Relaxed crystal structures

Cd2ZnS3 (Cc), relaxed in r2SCAN+rVV10:
{"group": "Cc", "cell": {"a": 6.951, "b": 12.108, "c": 6.921, "beta": 108.99}, "sites": [["Cd", "4a", 0, 0.0846, 0], ["Cd", "4a", 0.0031, 0.2552, 0.5], ["Zn", "4a", 0.0006, 0.4209, 0.9989], ["S", "4a", 0.1148, 0.4275, 0.3575], ["S", "4a", 0.1203, 0.2624, 0.8854], ["S", "4a", 0.1466, 0.0846, 0.3858]]}

Cd2ZnSe3 (Cc), relaxed in r2SCAN+rVV10:
{"group": "Cc", "cell": {"a": 7.268, "b": 12.65, "c": 7.244, "beta": 109.07}, "sites": [["Cd", "4a", 0, 0.0844, 0], ["Cd", "4a", 0.0026, 0.2551, 0.4999], ["Zn", "4a", 0.0003, 0.4206, 0.9986], ["Se", "4a", 0.1154, 0.4267, 0.3585], ["Se", "4a", 0.1204, 0.2613, 0.8842], ["Se", "4a", 0.1446, 0.0846, 0.3848]]}
